Relaxed crystal structures

Cs2Sr3Si8 (R-3m), relaxed in r2SCAN:
{"group": "R-3m", "cell": {"a": 6.687, "c": 37.513}, "sites": [["Sr", "3a", 0, 0, 0], ["Sr", "6c", 0, 0, 0.3628], ["Cs", "6c", 0, 0, 0.1258], ["Si", "6c", 0, 0, 0.2308], ["Si", "18h", 0.8807, 0.1193, 0.2827]]}

Cs2Sr3Ge2Si6 (R-3m), relaxed in r2SCAN:
{"group": "R-3m", "cell": {"a": 6.703, "c": 37.604}, "sites": [["Sr", "3a", 0, 0, 0], ["Sr", "6c", 0, 0, 0.3631], ["Cs", "6c", 0, 0, 0.1252], ["Ge", "6c", 0, 0, 0.229], ["Si", "18h", 0.881, 0.119, 0.2832]]}

K2Sr3Si8 (R-3m), relaxed in r2SCAN:
{"group": "R-3m", "cell": {"a": 6.638, "c": 35.088}, "sites": [["Sr", "3a", 0, 0, 0], ["Sr", "6c", 0, 0, 0.3652], ["K", "6c", 0, 0, 0.1248], ["Si", "6c", 0, 0, 0.2233], ["Si", "18h", 0.88, 0.12, 0.2789]]}
